Relaxed structures: P4/nmm TaMoN(001) on Pnma Nb2C(201)

5 cells of TaMoN(001) on 1 of Nb2C(201), with [100] along [010]; the film is strained by +0.5% and −3.8% in the plane and +1.2% along its normal. The learned potential PET-MAD placed the film on the substrate, for up to three pairs of terminations. DFT then relaxed up to 6 Å on each side of the interface, with the rest of the substrate held and the rest of the film rigid, and the same atoms of each slab alone.

The interface (16 C, 20 Mo, 20 N, 32 Nb and 20 Ta atoms), relaxed in r2SCAN+rVV10:
108
Lattice="3.0879 0 0 0 14.7813 0 0 0 43.2" pbc="T T F"
Nb 0.767 10.342 7.144
Nb 0.771 3.151 7.224
C 2.312 8.837 7.331
C 0.772 5.179 7.506
Nb 0.768 0.261 7.682
Nb 0.771 7.385 7.713
Nb 2.314 12.542 8.735
Nb 2.317 5.068 8.923
C 0.769 11.017 9.14
C 2.312 14.766 9.118
Nb 2.314 2.158 9.514
Nb 2.314 9.536 9.513
Nb 0.769 14.515 10.618
Nb 0.772 7.122 10.677
C 0.771 1.919 11.046
C 2.314 5.645 11.071
Nb 0.773 11.615 11.276
Nb 0.77 4.136 11.408
Nb 2.316 9.205 12.439
Nb 2.316 1.708 12.556
C 0.772 7.711 12.798
C 2.316 11.418 12.808
Nb 2.316 6.22 13.166
Nb 2.316 13.587 13.192
Nb 0.772 11.197 14.328
Nb 0.772 3.783 14.354
C 2.316 2.292 14.723
C 0.772 13.366 14.712
Nb 0.772 8.295 14.964
Nb 0.772 0.798 15.081
Nb 2.316 5.869 16.133
Nb 2.316 13.131 16.236
C 0.772 4.368 16.471
C 2.316 8.082 16.495
Nb 2.316 2.883 16.827
Nb 2.316 10.245 16.917
Nb 0.772 0.439 17.979
Nb 0.772 7.854 18.02
C 2.316 13.716 18.308
C 0.772 10.025 18.459
Nb 0.772 4.912 18.644
Nb 0.772 12.196 18.839
Nb 2.316 2.526 19.84
Nb 2.316 9.708 19.969
C 0.772 1.06 20.137
C 2.316 4.759 20.098
Nb 2.316 14.352 20.344
Nb 2.316 6.907 20.436
Ta 0.772 4.439 21.723
N 2.316 8.64 22.116
N 2.316 2.889 22.15
Ta 0.772 1.334 22.405
N 2.316 11.592 22.393
N 2.316 5.75 22.492
N 2.316 14.575 22.454
Ta 0.772 10.165 22.601
Ta 0.772 13.035 22.605
Ta 0.772 7.215 22.797
Mo 2.316 2.843 24.305
Mo 2.316 8.705 24.508
Mo 2.316 14.678 24.515
Mo 2.316 5.65 24.578
Mo 2.316 11.654 24.573
Mo 0.772 1.358 26.012
Mo 0.772 7.204 26.044
Mo 0.772 13.161 26.044
Mo 0.772 4.233 26.067
Mo 0.772 10.171 26.055
Ta 2.316 2.79 27.906
Ta 2.316 5.747 27.906
Ta 2.316 8.703 27.906
Ta 2.316 11.659 27.906
Ta 2.316 14.615 27.906
N 0.772 1.312 28.25
N 0.772 4.268 28.25
N 0.772 7.225 28.25
N 0.772 10.181 28.25
N 0.772 13.137 28.25
N 2.316 2.791 30.184
N 2.316 5.747 30.184
N 2.316 8.703 30.184
N 2.316 11.659 30.184
N 2.316 14.616 30.184
Ta 0.772 1.312 30.526
Ta 0.772 4.269 30.526
Ta 0.772 7.225 30.526
Ta 0.772 10.181 30.526
Ta 0.772 13.137 30.526
Mo 2.311 2.788 32.371
Mo 2.311 5.745 32.371
Mo 2.311 8.701 32.371
Mo 2.311 11.657 32.371
Mo 2.311 14.613 32.371
Mo 0.768 1.31 33.884
Mo 0.768 4.266 33.884
Mo 0.768 7.222 33.884
Mo 0.768 10.179 33.884
Mo 0.768 13.135 33.884
Ta 2.314 2.786 35.74
Ta 2.314 5.742 35.74
Ta 2.314 8.698 35.74
Ta 2.314 11.655 35.74
Ta 2.314 14.611 35.74
N 0.77 1.307 36.106
N 0.77 4.263 36.106
N 0.77 7.219 36.106
N 0.77 10.176 36.106
N 0.77 13.132 36.106

The strained slab of P4/nmm TaMoN(001) alone (20 Mo, 20 N and 20 Ta atoms), relaxed in r2SCAN+rVV10:
60
Lattice="3.0879 0 0 0 14.7813 0 0 0 26.88" pbc="T T F"
N 2.32 2.699 6.527
N 2.32 5.656 6.527
N 2.319 8.612 6.527
N 2.319 11.568 6.527
N 2.319 14.524 6.527
Ta 0.776 1.221 6.915
Ta 0.776 4.178 6.915
Ta 0.776 7.134 6.915
Ta 0.776 10.09 6.915
Ta 0.776 13.046 6.915
Mo 2.319 2.699 8.75
Mo 2.319 5.656 8.75
Mo 2.319 8.612 8.75
Mo 2.319 11.568 8.75
Mo 2.319 14.524 8.75
Mo 0.775 1.222 10.275
Mo 0.775 4.178 10.275
Mo 0.775 7.134 10.275
Mo 0.775 10.09 10.275
Mo 0.775 13.046 10.275
Ta 2.319 2.7 12.13
Ta 2.319 5.656 12.13
Ta 2.319 8.612 12.13
Ta 2.319 11.569 12.13
Ta 2.319 14.525 12.13
N 0.775 1.222 12.474
N 0.775 4.178 12.474
N 0.775 7.134 12.474
N 0.775 10.09 12.474
N 0.775 13.047 12.474
N 2.319 2.7 14.408
N 2.319 5.656 14.408
N 2.319 8.612 14.408
N 2.319 11.569 14.408
N 2.319 14.525 14.408
Ta 0.775 1.222 14.75
Ta 0.775 4.178 14.75
Ta 0.775 7.134 14.75
Ta 0.775 10.091 14.75
Ta 0.775 13.047 14.75
Mo 2.313 2.698 16.595
Mo 2.313 5.654 16.595
Mo 2.313 8.61 16.595
Mo 2.313 11.567 16.595
Mo 2.313 14.523 16.595
Mo 0.77 1.219 18.108
Mo 0.77 4.176 18.108
Mo 0.77 7.132 18.108
Mo 0.77 10.088 18.108
Mo 0.77 13.044 18.108
Ta 2.317 2.695 19.964
Ta 2.317 5.652 19.964
Ta 2.317 8.608 19.964
Ta 2.317 11.564 19.964
Ta 2.317 14.52 19.964
N 0.772 1.216 20.331
N 0.772 4.173 20.331
N 0.772 7.129 20.331
N 0.772 10.085 20.331
N 0.772 13.042 20.331

The interface (16 C, 20 Mo, 20 N, 32 Nb and 20 Ta atoms), relaxed in r2SCAN+rVV10:
108
Lattice="3.0879 0 0 0 14.7813 0 0 0 43.2" pbc="T T F"
Nb 2.318 1.125 7.142
Nb 2.324 8.263 7.221
C 0.774 14.369 7.223
C 2.31 3.259 7.441
Nb 2.315 5.391 7.73
Nb 2.318 12.983 7.698
Nb 0.771 10.494 8.78
Nb 0.769 3.071 8.859
C 0.771 5.253 9.162
C 2.315 9.012 9.201
Nb 0.773 0.202 9.472
Nb 0.773 7.47 9.488
Nb 2.316 12.563 10.558
Nb 2.316 5.086 10.703
C 0.771 11.045 10.896
C 2.315 14.761 10.983
Nb 2.316 2.16 11.339
Nb 2.317 9.563 11.275
Nb 0.772 7.117 12.488
Nb 0.772 14.531 12.462
C 0.772 1.919 12.845
C 2.316 5.626 12.856
Nb 0.772 11.629 13.098
Nb 0.772 4.132 13.215
Nb 2.316 9.205 14.25
Nb 2.316 1.708 14.368
C 0.772 7.711 14.609
C 2.316 11.418 14.62
Nb 2.316 6.22 14.977
Nb 2.316 13.587 15.003
Nb 0.772 3.758 16.104
Nb 0.772 11.205 16.157
C 2.316 2.285 16.512
C 0.772 13.37 16.542
Nb 0.772 8.306 16.787
Nb 0.772 0.789 16.916
Nb 2.316 5.866 17.853
Nb 2.316 13.199 18.102
C 0.772 4.371 18.151
C 2.316 8.06 18.307
Nb 2.316 2.915 18.595
Nb 2.316 10.244 18.747
Nb 0.772 7.735 19.826
Nb 0.772 0.67 19.873
C 0.772 9.993 20.16
Nb 0.772 4.849 20.276
C 2.316 14.02 20.261
Nb 0.772 12.396 20.529
Ta 2.316 9.459 21.742
N 0.772 1.587 22.129
Ta 2.316 3.081 22.206
N 0.772 7.901 22.176
N 0.772 4.726 22.345
Ta 2.316 6.346 22.367
Ta 2.316 0.128 22.535
N 0.772 10.629 22.635
N 0.772 13.418 22.56
Ta 2.316 12.039 23.009
Mo 0.772 1.762 24.359
Mo 0.772 4.691 24.384
Mo 0.772 7.677 24.365
Mo 0.772 10.491 24.703
Mo 0.772 13.613 24.678
Mo 2.316 3.234 26.014
Mo 2.316 6.172 25.995
Mo 2.316 0.325 26.071
Mo 2.316 9.063 26.105
Mo 2.316 12.069 26.116
Ta 0.772 1.736 27.931
Ta 0.772 4.692 27.931
Ta 0.772 7.648 27.931
Ta 0.772 10.604 27.931
Ta 0.772 13.561 27.931
N 2.316 0.258 28.275
N 2.316 3.214 28.275
N 2.316 6.17 28.275
N 2.316 9.126 28.275
N 2.316 12.083 28.275
N 0.772 1.736 30.209
N 0.772 4.692 30.209
N 0.772 7.648 30.209
N 0.772 10.605 30.209
N 0.772 13.561 30.209
Ta 2.315 0.258 30.551
Ta 2.315 3.214 30.551
Ta 2.315 6.17 30.551
Ta 2.315 9.127 30.551
Ta 2.315 12.083 30.551
Mo 0.766 1.734 32.396
Mo 0.766 4.69 32.396
Mo 0.766 7.646 32.396
Mo 0.766 10.603 32.396
Mo 0.766 13.559 32.396
Mo 2.311 0.255 33.909
Mo 2.311 3.212 33.909
Mo 2.311 6.168 33.909
Mo 2.311 9.124 33.909
Mo 2.311 12.08 33.909
Ta 0.769 1.731 35.765
Ta 0.769 4.688 35.765
Ta 0.769 7.644 35.765
Ta 0.769 10.6 35.765
Ta 0.769 13.556 35.765
N 2.313 0.253 36.131
N 2.313 3.209 36.131
N 2.313 6.165 36.131
N 2.313 9.121 36.131
N 2.313 12.078 36.131

The interface (16 C, 20 Mo, 20 N, 32 Nb and 20 Ta atoms), relaxed in r2SCAN+rVV10:
108
Lattice="3.0879 0 0 0 14.7813 0 0 0 44.8" pbc="T T F"
Nb 0.78 3.397 7.17
Nb 2.32 1.047 8.291
C 0.774 14.281 8.476
C 2.323 3.234 8.602
Nb 2.321 5.355 8.935
Nb 2.318 12.942 8.96
Nb 0.779 3.066 10.088
Nb 0.773 10.455 10.119
C 2.319 8.971 10.32
C 0.776 5.262 10.406
Nb 0.772 0.186 10.709
Nb 0.777 7.527 10.681
Nb 2.317 12.556 11.82
Nb 2.32 5.093 11.927
C 0.773 11.032 12.181
C 2.315 14.76 12.215
Nb 2.315 2.154 12.581
Nb 2.32 9.545 12.558
Nb 0.772 7.117 13.722
Nb 0.772 14.531 13.696
C 0.772 1.919 14.08
C 2.316 5.626 14.09
Nb 0.772 11.629 14.332
Nb 0.772 4.132 14.449
Nb 2.316 9.205 15.485
Nb 2.316 1.708 15.602
C 0.772 7.711 15.843
C 2.316 11.418 15.854
Nb 2.316 6.22 16.212
Nb 2.316 13.587 16.238
Nb 0.772 11.242 17.338
Nb 0.772 3.765 17.435
C 2.316 2.283 17.822
C 0.772 13.385 17.773
Nb 0.772 8.2 17.975
Nb 0.772 0.802 18.191
Nb 2.316 5.735 19.229
Nb 2.316 13.218 19.326
C 2.316 7.983 19.437
Nb 2.316 10.228 19.644
C 0.772 4.311 19.724
Nb 2.316 2.841 19.963
Nb 0.772 7.741 20.923
C 0.772 10.064 21.033
Nb 0.773 0.458 21.307
C 2.317 13.756 21.597
Nb 0.773 12.181 21.74
Nb 2.316 9.603 22.369
N 0.773 0.751 23.578
N 0.773 3.681 23.741
Ta 2.317 2.208 23.797
N 0.773 12.53 23.946
Ta 2.317 14.041 23.863
N 0.773 6.553 24.003
N 0.773 9.568 24.092
Ta 2.317 5.075 24.188
Ta 2.317 7.931 24.397
Ta 2.317 11.185 24.455
Mo 0.773 0.748 25.851
Mo 0.773 3.583 26.002
Mo 0.773 6.547 26.218
Mo 0.773 9.582 26.226
Mo 0.773 12.673 26.152
Mo 2.317 2.171 27.589
Mo 2.317 5.089 27.633
Mo 2.317 14.085 27.626
Mo 2.317 8.093 27.674
Mo 2.317 11.101 27.66
Ta 0.773 0.716 29.502
Ta 0.773 3.673 29.502
Ta 0.773 6.629 29.502
Ta 0.773 9.585 29.502
Ta 0.773 12.541 29.502
N 2.317 2.195 29.846
N 2.317 5.151 29.846
N 2.317 8.107 29.846
N 2.317 11.063 29.846
N 2.317 14.02 29.846
N 0.773 0.717 31.78
N 0.773 3.673 31.78
N 0.773 6.629 31.78
N 0.773 9.585 31.78
N 0.773 12.542 31.78
Ta 2.317 2.195 32.122
Ta 2.317 5.151 32.122
Ta 2.317 8.107 32.122
Ta 2.317 11.064 32.122
Ta 2.317 14.02 32.122
Mo 0.768 0.715 33.967
Mo 0.768 3.671 33.967
Mo 0.768 6.627 33.967
Mo 0.768 9.583 33.967
Mo 0.768 12.54 33.967
Mo 2.313 2.192 35.48
Mo 2.313 5.149 35.48
Mo 2.313 8.105 35.48
Mo 2.313 11.061 35.48
Mo 2.313 14.017 35.48
Ta 0.771 0.712 37.336
Ta 0.771 3.668 37.336
Ta 0.771 6.625 37.336
Ta 0.771 9.581 37.336
Ta 0.771 12.537 37.336
N 2.315 2.189 37.702
N 2.315 5.146 37.702
N 2.315 8.102 37.702
N 2.315 11.058 37.702
N 2.315 14.014 37.702
